Relaxed surfaces of Na2BeSiSe4 (C2/c)

Miller indices refer to the conventional cell with roughly a = 10.3 Å, b = 10.3 Å, c = 13.7 Å, beta = 100.8°. A slab's termination, or an adsorbate's site, needn't be the most stable one. Unless it was free, the lattice is the bulk crystal's, which may come from another functional.

A (111) slab (8 Be, 16 Na, 32 Se and 8 Si atoms), relaxed in r2SCAN:
64
Lattice="7.3601 0 0 -1.9033 16.4219 0 0 0 26.0921" pbc="T T F"
Be 6.331 0.203 8.015
Se 0.767 1.269 7.989
Se 4.403 1.227 8.107
Se 4.267 14.47 8.192
Na 6.296 3.546 8.405
Na 2.513 3.619 8.366
Na 5.18 11.68 8.515
Se 0.672 5.873 8.623
Se 4.391 5.906 8.702
Se 2.589 9.112 8.721
Na 0.504 15.171 8.657
Se 6.222 9.067 8.801
Se 0.711 12.206 8.87
Si 2.494 6.937 9.474
Be 6.265 7.008 9.612
Si 0.687 10.115 9.635
Be 0.705 1.267 10.208
Si 4.438 1.332 10.391
Si 4.379 14.558 10.457
Se 2.551 2.362 11.119
Se 6.276 2.43 11.148
Se -1.158 15.687 11.185
Na 4.441 9.28 11.283
Se 4.311 12.495 11.333
Se 2.455 15.622 11.273
Na 0.075 12.876 11.648
Na 4.438 4.714 11.721
Se 2.562 6.89 11.744
Se 6.245 6.901 11.799
Se 0.845 10.078 11.914
Na 0.683 4.681 12.291
Be 0.694 7.919 12.433
Be 4.572 12.547 13.659
Na 4.583 15.785 13.801
Se 4.421 10.388 14.179
Se -0.979 13.566 14.293
Se 2.704 13.576 14.348
Na 5.191 7.59 14.444
Na 0.828 15.752 14.371
Se 2.811 4.844 14.819
Se 0.956 7.971 14.759
Na 0.825 11.186 14.809
Se 0.893 1.614 14.944
Se 6.424 4.779 14.908
Se 4.619 1.682 14.973
Si 0.888 5.908 15.635
Si 2.732 2.712 15.701
Be 6.464 2.777 15.884
Si 4.579 10.352 16.457
Be -0.999 13.458 16.481
Si 2.772 13.529 16.618
Se 4.555 8.26 17.223
Se -0.956 11.4 17.291
Na 4.762 5.295 17.435
Se 2.677 11.354 17.371
Se 0.876 14.56 17.39
Se 4.594 14.593 17.469
Na 0.086 8.786 17.577
Na 4.657 0.425 17.726
Na 0.873 0.498 17.687
Se 0.999 5.996 17.901
Se 2.766 2.817 17.985
Se 6.403 2.775 18.103
Be 0.838 3.841 18.077

A (101) slab (12 Be, 24 Na, 48 Se and 12 Si atoms), relaxed in r2SCAN:
96
Lattice="10.273 0 0 0 18.8544 0 0 0 26.7365" pbc="T T F"
Se 8.186 2.526 7.629
Se 7.224 11.953 7.629
Se 8.255 6.219 7.696
Se 7.155 15.647 7.696
Na 7.52 9.078 7.86
Na 7.889 18.506 7.86
Be 9.265 4.344 8.21
Be 6.145 13.772 8.21
Se 0.723 4.315 9.403
Se 4.413 13.742 9.403
Se 5.641 0.714 9.617
Si 7.007 2.532 9.564
Se 5.603 4.382 9.604
Si 7.006 6.225 9.626
Na 0.062 7.137 9.561
Se 9.768 10.142 9.617
Si 8.402 11.959 9.564
Se 9.806 13.81 9.604
Si 8.404 15.652 9.626
Na 5.075 16.564 9.561
Se 5.631 7.957 9.684
Se 9.778 17.385 9.684
Na 0.743 1.396 10.203
Na 4.394 10.823 10.203
Na 2.9 5.434 11.136
Na 2.236 14.861 11.136
Be 9.705 4.317 11.217
Be 5.705 13.744 11.217
Se 8.379 2.508 11.377
Se 2.043 8.329 11.393
Se 7.031 11.936 11.377
Se 3.094 17.756 11.393
Se 3.222 2.53 11.523
Se 8.356 6.143 11.48
Se 1.915 11.958 11.523
Se 7.054 15.57 11.48
Be 4.511 0.707 11.643
Be 0.625 10.134 11.643
Na 7.34 8.966 11.862
Na 8.07 18.393 11.862
Na 5.851 3.67 12.648
Na 9.558 13.097 12.648
Se 0.593 4.367 13.222
Se 4.544 13.795 13.222
Se 0.53 0.711 13.368
Se 5.824 0.711 13.368
Si 1.958 2.56 13.38
Si 3.178 8.288 13.356
Se 4.607 10.138 13.368
Se 9.586 10.138 13.368
Si 3.178 11.987 13.38
Si 1.958 17.715 13.356
Se 4.544 6.481 13.514
Se 0.593 15.908 13.514
Na 9.558 7.179 14.088
Na 5.851 16.606 14.088
Na 8.07 1.883 14.874
Na 7.34 11.31 14.874
Be 4.511 0.714 15.093
Be 0.625 10.141 15.093
Se 1.915 8.318 15.213
Se 3.222 17.745 15.213
Se 3.094 2.519 15.344
Se 7.054 4.706 15.257
Se 2.043 11.947 15.344
Se 8.356 14.133 15.257
Se 7.031 8.34 15.36
Se 8.379 17.767 15.36
Be 5.705 6.532 15.52
Be 9.705 15.959 15.52
Na 2.236 5.414 15.601
Na 2.9 14.841 15.601
Na 0.743 0.025 16.534
Na 4.394 9.452 16.534
Se 5.641 0.707 17.12
Se 9.778 2.891 17.053
Si 8.404 4.623 17.111
Se 9.806 6.466 17.132
Se 9.768 10.134 17.12
Se 5.631 12.318 17.053
Si 7.006 14.05 17.111
Se 5.603 15.893 17.132
Na 5.075 3.711 17.176
Si 8.402 8.316 17.172
Na 0.062 13.138 17.176
Si 7.007 17.743 17.172
Se 4.413 6.534 17.333
Se 0.723 15.961 17.333
Be 6.145 6.504 18.526
Be 9.265 15.931 18.526
Na 7.889 1.77 18.877
Na 7.52 11.197 18.877
Se 7.155 4.629 19.041
Se 8.255 14.056 19.041
Se 7.224 8.322 19.107
Se 8.186 17.749 19.107

A (112) slab (12 Be, 24 Na, 48 Se and 12 Si atoms), relaxed in r2SCAN:
96
Lattice="7.3601 0 0 -2.0939 21.3692 0 0 0 31.3905" pbc="T T F"
Se 6.455 0.358 7.499
Be 6.33 2.475 7.971
Na 2.15 1.269 8.123
Se 4.366 3.386 8.305
Se 0.662 3.676 8.292
Na 2.488 5.708 9.328
Na 6.191 5.642 9.38
Si 4.289 21.137 9.688
Se 4.305 18.902 9.911
Se 0.629 7.763 10.191
Se 4.355 7.781 10.273
Be 0.661 2.943 10.4
Si 4.399 2.84 10.525
Na 0.02 19.498 10.556
Se 4.377 0.515 10.67
Se 0.759 0.738 10.783
Se 2.548 10.827 11.199
Si 2.453 8.532 11.313
Se 6.179 10.776 11.297
Be 6.228 8.577 11.475
Se 2.543 3.646 11.551
Se 6.204 3.681 11.618
Na 5.144 13.383 11.744
Se 0.674 13.744 12.236
Se 4.188 16.095 12.218
Be 4.417 18.347 12.161
Si 0.659 11.526 12.381
Na 4.417 5.714 12.959
Se -1.102 19.093 13.046
Na 0.782 16.536 13.086
Se 2.523 19.173 13.074
Na 6.527 0.018 13.44
Na 0.641 5.568 13.433
Se 2.53 7.822 13.465
Se 6.211 7.849 13.533
Na 4.351 10.287 13.729
Na 0.62 21.319 13.844
Be 0.672 8.62 14.444
Si 4.403 15.576 14.406
Se 0.859 10.835 14.55
Se 4.311 13.343 14.703
Se 0.827 1.841 15.121
Se 4.56 1.962 15.086
Na 0.02 13.555 15.094
Be -1.145 18.57 15.148
Si 2.597 18.657 15.283
Se -1.119 16.381 15.473
Se 2.533 16.368 15.588
Se 2.733 5.001 15.803
Se 6.386 4.988 15.917
Si 2.669 2.712 16.108
Be 6.411 2.799 16.242
Na 5.246 7.815 16.296
Se 0.706 19.407 16.304
Se 4.44 19.529 16.269
Se 0.955 8.026 16.687
Se 4.407 10.534 16.84
Be 4.594 12.749 16.946
Si 0.863 5.794 16.984
Na 4.646 0.05 17.546
Na 0.915 11.082 17.661
Se -0.944 13.52 17.857
Se 2.736 13.547 17.926
Na 4.626 15.801 17.958
Na -1.261 21.352 17.951
Se 2.744 2.196 18.317
Se 6.368 2.276 18.345
Na 4.484 4.833 18.304
Na 0.849 15.655 18.432
Si 4.607 9.843 19.009
Be 0.849 3.022 19.229
Se 1.078 5.274 19.172
Se 4.592 7.625 19.154
Na 0.122 7.986 19.646
Se -0.937 17.688 19.773
Se 2.723 17.724 19.839
Be -0.962 12.792 19.916
Se -0.913 10.593 20.093
Si 2.813 12.837 20.078
Se 2.718 10.543 20.191
Se 4.507 20.632 20.608
Se 0.889 20.854 20.721
Na 5.246 1.871 20.834
Si 0.867 18.529 20.865
Be 4.605 18.426 20.99
Se 0.911 13.588 21.118
Se 4.637 13.606 21.199
Se 0.961 2.467 21.479
Si 0.977 0.232 21.703
Na -0.925 15.728 22.011
Na 2.779 15.661 22.063
Se 4.604 17.693 23.099
Se 0.9 17.983 23.085
Na 3.117 20.1 23.268
Be -1.064 18.894 23.42
Se -1.189 21.011 23.891

A (223) slab (16 Be, 32 Na, 64 Se and 16 Si atoms), relaxed in r2SCAN with the first 64 atoms held:
128
Lattice="7.3601 0 0 3.3628 37.3966 0 0 0 29.2386" pbc="T T F"
Se 6.116 23.053 12.395
Na 4.461 5.225 12.456
Se 2.489 23.102 12.456
Si 4.397 15.278 12.64
Na 4.462 9.87 12.806
Be 9.84 34.021 12.808
Se 2.567 7.466 12.912
Se 8.039 26.23 12.884
Na 3.06 28.874 12.948
Se 6.247 7.455 12.967
Be 6.17 18.392 13.01
Se 4.297 26.175 12.985
Na 0.692 5.053 13.113
Se 9.7 31.749 13.1
Se 4.351 13.072 13.192
Si 2.586 18.446 13.168
Se 6.181 29.324 13.348
Se 8.193 10.647 13.44
Si 7.947 23.95 13.371
Na 9.84 37.343 13.427
Be 4.362 24.004 13.529
Na 7.472 13.522 13.592
Se 6.236 16.221 13.554
Se 4.285 34.941 13.573
Se 7.965 34.93 13.627
Be 8.052 8.375 13.731
Se 2.494 16.166 13.655
Na 6.07 32.526 13.733
Si 6.135 27.118 13.9
Se 4.417 19.343 14.145
Se 8.044 19.294 14.083
Na 6.072 37.171 14.084
Se 0.849 1.855 15.094
Se 4.583 1.904 15.155
Na 2.557 21.423 15.155
Si 9.854 31.476 15.339
Be 4.574 12.823 15.507
Na 2.559 26.069 15.505
Se 2.772 5.032 15.583
Na 5.154 7.676 15.647
Se 8.024 23.665 15.611
Se 6.391 4.977 15.684
Se 4.344 23.653 15.666
Be 4.267 34.591 15.709
Se 4.433 10.551 15.799
Na 6.149 21.252 15.812
Se 9.808 29.27 15.891
Si 8.042 34.645 15.867
Se 0.915 8.126 16.047
Si 2.681 2.752 16.07
Na 4.574 16.145 16.126
Se 6.289 26.846 16.139
Be 6.456 2.806 16.228
Se 2.699 13.732 16.326
Se 6.379 13.743 16.272
Na 5.569 29.72 16.291
Se 4.332 32.42 16.253
Na 8.164 11.328 16.432
Be 6.149 24.574 16.43
Se 7.951 32.365 16.354
Si 0.869 5.92 16.599
Na 8.166 15.973 16.783
Se 6.14 35.493 16.783
Se 9.874 35.542 16.844
Se 9.803 36.77 7.663
Be 6.347 1.523 7.901
Se 0.684 2.757 8.071
Na 2.161 0.317 8.157
Se 4.387 2.478 8.155
Na 6.218 4.805 8.935
Na 2.52 4.861 8.899
Se 0.67 6.922 9.692
Se 4.387 6.963 9.753
Si 9.764 36.42 9.909
Be 0.7 2.258 10.244
Se 2.591 10.11 10.192
Se 6.211 10.051 10.261
Na 5.169 12.688 10.331
Si 4.428 2.162 10.418
Se 4.269 15.565 10.397
Se 9.752 34.258 10.456
Be 4.458 17.715 10.625
Si 2.488 7.865 10.677
Se 8.062 13.169 10.713
Se 0.81 0.119 10.838
Be 6.268 7.914 10.825
Se 6.25 18.765 10.818
Se 7.777 37.288 10.841
Se 2.538 18.732 10.907
Na 7.934 16.159 11.003
Na 5.407 34.853 11.047
Si 8.04 10.993 11.204
Se 2.57 3.088 11.342
Se 6.248 3.117 11.402
Na 4.401 20.941 11.587
Na 7.982 21.011 11.588
Na 4.645 0.187 17.65
Na 0.865 0.257 17.652
Se 6.378 18.081 17.837
Se 2.696 18.11 17.896
Si 4.587 10.205 18.035
Na 4.692 5.039 18.236
Na 3.222 23.742 18.192
Se 2.728 2.466 18.331
Se 6.377 2.433 18.42
Be 6.359 13.284 18.414
Se 4.457 21.079 18.401
Se 8.212 21.306 18.398
Se 4.565 8.029 18.526
Be 0.808 3.483 18.613
Si 2.778 13.333 18.562
Se 0.997 5.633 18.842
Si 8.198 19.036 18.821
Se 6.237 24.337 18.783
Na 7.457 8.51 18.907
Se 2.675 11.088 19.047
Se 6.416 11.147 18.978
Be 4.566 18.94 18.994
Si 6.225 22.175 19.33
Se 8.239 14.235 19.485
Se 4.597 14.276 19.547
Na 2.746 16.337 20.34
Na 6.408 16.393 20.303
Se 8.239 18.72 21.084
Na 3.105 20.881 21.081
Se 4.582 18.441 21.168
Be 6.279 19.675 21.337
Se 6.186 21.825 21.576
